Relaxed crystal structures

LuCrO4 (I41/amd), relaxed in PBE:
{"group": "I4_1/amd", "origin": 2, "cell": {"a": 7.076, "c": 6.213}, "sites": [["Lu", "4a", 0, 0.75, 0.125], ["Cr", "4b", 0, 0.25, 0.375], ["O", "16h", 0, 0.0648, 0.1996]]}

CeTiO4 (I41/amd), relaxed in PBE:
{"group": "I4_1/amd", "origin": 2, "cell": {"a": 7.193, "c": 6.642}, "sites": [["Ce", "4a", 0, 0.75, 0.125], ["Ti", "4b", 0, 0.25, 0.375], ["O", "16h", 0, 0.0624, 0.191]]}

ZrTiO4 (I41/amd), relaxed in PBE:
{"group": "I4_1/amd", "origin": 2, "cell": {"a": 6.844, "c": 6.424}, "sites": [["Zr", "4a", 0, 0.75, 0.125], ["Ti", "4b", 0, 0.25, 0.375], ["O", "16h", 0, 0.0557, 0.184]]}

YTaO4 (I41/amd), relaxed in PBE:
{"group": "I4_1/amd", "origin": 2, "cell": {"a": 7.304, "c": 6.712}, "sites": [["Y", "4a", 0, 0.75, 0.125], ["Ta", "4b", 0, 0.25, 0.375], ["O", "16h", 0, 0.0568, 0.1951]]}
